Relaxed crystal structures

CsYP2O7 (P21/c), relaxed in r2SCAN:
{"group": "P2_1/c", "cell": {"a": 7.929, "b": 10.957, "c": 8.809, "beta": 104.37}, "sites": [["Cs", "4e", 0.1975, 0.1881, 0.0544], ["Y", "4e", 0.2363, 0.599, 0.2534], ["P", "4e", 0.1306, 0.5974, 0.8216], ["P", "4e", 0.4263, 0.6307, 0.6836], ["O", "4e", 0.0044, 0.5039, 0.7279], ["O", "4e", 0.0842, 0.7259, 0.759], ["O", "4e", 0.1489, 0.5878, 0.9955], ["O", "4e", 0.3192, 0.5631, 0.7943], ["O", "4e", 0.327, 0.6054, 0.5162], ["O", "4e", 0.3952, 0.0714, 0.7722], ["O", "4e", 0.4385, 0.7349, 0.2267]]}

NaYP2O7 (P21), relaxed in r2SCAN:
{"group": "P2_1", "cell": {"a": 5.157, "b": 8.933, "c": 7.344, "beta": 108.15}, "sites": [["Na", "2a", 0.7371, 0.375, 0.7677], ["Y", "2a", 0.2099, 0.273, 0.2287], ["P", "2a", 0.7713, 0.5009, 0.3967], ["P", "2a", 0.3955, 0.5808, 0.0136], ["O", "2a", 0.4098, 0.0875, 0.1042], ["O", "2a", 0.8014, 0.2121, 0.0228], ["O", "2a", 0.2557, 0.4296, -0.0014], ["O", "2a", 0.5716, 0.6087, 0.2364], ["O", "2a", 0.0135, 0.4622, 0.3329], ["O", "2a", 0.6076, 0.3635, 0.419], ["O", "2a", 0.8426, 0.5934, 0.5787]]}

Y2AlTaO7 (P21), relaxed in r2SCAN:
{"group": "P2_1", "cell": {"a": 7.526, "b": 5.263, "c": 13.084, "beta": 98.21}, "sites": [["Y", "2a", 0.2815, 0.2505, 0.1066], ["Y", "2a", 0.7647, 0.26, 0.0724], ["Y", "2a", 0.3579, 0.7642, 0.3897], ["Y", "2a", 0.8604, 0.8257, 0.4392], ["Al", "2a", 0.0201, 0.7594, 0.1072], ["Al", "2a", 0.5317, 0.7594, 0.1135], ["Ta", "2a", 0.0735, 0.2586, 0.3047], ["Ta", "2a", 0.5825, 0.2669, 0.3117], ["O", "2a", 0.7735, 0.8383, 0.1015], ["O", "2a", 0.2727, 0.6704, 0.0943], ["O", "2a", 0.0457, 0.0434, 0.0183], ["O", "2a", 0.4654, 0.0368, 0.021], ["O", "2a", 0.1173, 0.9689, 0.2226], ["O", "2a", 0.4898, 0.9652, 0.23], ["O", "2a", 0.0007, 0.4574, 0.182], ["O", "2a", 0.5813, 0.4425, 0.1777], ["O", "2a", 0.1428, 0.0451, 0.4297], ["O", "2a", 0.5814, 0.0748, 0.4443], ["O", "2a", 0.0763, 0.5426, 0.4092], ["O", "2a", 0.6322, 0.5816, 0.3822], ["O", "2a", 0.3243, 0.3769, 0.3009], ["O", "2a", 0.8282, 0.1481, 0.3147]]}

Y2TiSiO7 (Cm), relaxed in r2SCAN:
{"group": "Cm", "cell": {"a": 6.891, "b": 9.126, "c": 4.957, "beta": 101.78}, "sites": [["Y", "4b", 0, 0.3057, 0], ["Si", "2a", 0.2309, 0, 0.4117], ["Ti", "2a", 0.771, 0, 0.5893], ["O", "2a", 0.02, 0, 0.5178], ["O", "2a", 0.4053, 0, 0.6923], ["O", "2a", 0.6141, 0, 0.251], ["O", "4b", 0.2369, 0.1471, 0.2231], ["O", "4b", 0.7579, 0.1658, 0.7864]]}

Y2TiGeO7 (Cm), relaxed in r2SCAN:
{"group": "Cm", "cell": {"a": 6.898, "b": 9.23, "c": 5.085, "beta": 101.8}, "sites": [["Y", "4b", 0, 0.3068, 0], ["Ge", "2a", 0.232, 0, 0.4114], ["Ti", "2a", 0.76, 0, 0.5947], ["O", "2a", 0.0083, 0, 0.5258], ["O", "2a", 0.4178, 0, 0.706], ["O", "2a", 0.6029, 0, 0.2598], ["O", "4b", 0.2361, 0.1557, 0.2151], ["O", "4b", 0.7588, 0.1654, 0.7909]]}

Y2TiSiO7 (P21), relaxed in r2SCAN:
{"group": "P2_1", "cell": {"a": 4.923, "b": 10.992, "c": 5.61, "beta": 95.55}, "sites": [["Y", "2a", 0.8838, 0.349, 0.8522], ["Y", "2a", 0.1054, 0.6477, 0.6531], ["Si", "2a", 0.3575, 0.1194, 0.9035], ["Ti", "2a", 0.6359, 0.8836, 0.6002], ["O", "2a", 0.4948, 0.0106, 0.7537], ["O", "2a", 0.2048, 0.0522, 0.1155], ["O", "2a", 0.1328, 0.1883, 0.7163], ["O", "2a", 0.6076, 0.2053, 0.0186], ["O", "2a", 0.8017, 0.95, 0.3569], ["O", "2a", 0.8944, 0.8082, 0.7969], ["O", "2a", 0.3577, 0.7888, 0.4799]]}

Y2AlNbO7 (Cm), relaxed in r2SCAN:
{"group": "Cm", "cell": {"a": 6.763, "b": 9.317, "c": 5.201, "beta": 100.78}, "sites": [["Y", "4b", 0, 0.3068, 0], ["Al", "2a", 0.2427, 0, 0.4006], ["Nb", "2a", 0.7557, 0, 0.5888], ["O", "2a", 0.0152, 0, 0.528], ["O", "2a", 0.4398, 0, 0.6877], ["O", "2a", 0.6152, 0, 0.2422], ["O", "4b", 0.237, 0.1572, 0.2054], ["O", "4b", 0.764, 0.1699, 0.7806]]}

Y2TiSiO7 (Pm), relaxed in r2SCAN:
{"group": "Pm", "cell": {"a": 5.219, "b": 8.085, "c": 7.508, "beta": 110.55}, "sites": [["Y", "2c", 0.278, 0.2545, 0.247], ["Y", "2c", 0.7263, 0.2324, 0.7524], ["Si", "1a", 0.2094, 0, 0.6305], ["Si", "1a", 0.6576, 0, 0.073], ["Ti", "1b", 0.8116, 0.5, 0.3801], ["Ti", "1b", 0.3375, 0.5, 0.9089], ["O", "2c", 0.2779, 0.1635, 0.531], ["O", "1a", 0.936, 0, 0.684], ["O", "1a", 0.4914, 0, 0.8339], ["O", "2c", 0.8344, 0.1682, 0.0944], ["O", "1a", 0.441, 0, 0.1824], ["O", "2c", 0.7161, 0.3166, 0.4734], ["O", "1b", 0.114, 0.5, 0.3168], ["O", "1b", 0.503, 0.5, 0.1668], ["O", "2c", 0.1573, 0.3108, 0.9028], ["O", "1b", 0.5882, 0.5, 0.7939]]}

Y2BeMoO7 (Cm), relaxed in r2SCAN:
{"group": "Cm", "cell": {"a": 6.555, "b": 9.29, "c": 5.007, "beta": 99.51}, "sites": [["Y", "4b", 0, 0.3071, 0], ["Be", "2a", 0.2468, 0, 0.3826], ["Mo", "2a", 0.7646, 0, 0.5794], ["O", "2a", 0.0249, 0, 0.5319], ["O", "2a", 0.4544, 0, 0.6612], ["O", "2a", 0.6532, 0, 0.2255], ["O", "4b", 0.2355, 0.1496, 0.2009], ["O", "4b", 0.7719, 0.1686, 0.759]]}

Y2TiSiO7 (Cm), relaxed in PBE0:
{"group": "Cm", "cell": {"a": 6.867, "b": 9.14, "c": 4.957, "beta": 101.95}, "sites": [["Y", "4b", 0, 0.3069, 0], ["Si", "2a", 0.23, 0, 0.4097], ["Ti", "2a", 0.7717, 0, 0.5909], ["O", "2a", 0.0187, 0, 0.5152], ["O", "2a", 0.4042, 0, 0.692], ["O", "2a", 0.6132, 0, 0.2539], ["O", "4b", 0.2358, 0.1469, 0.2216], ["O", "4b", 0.7596, 0.1642, 0.789]]}
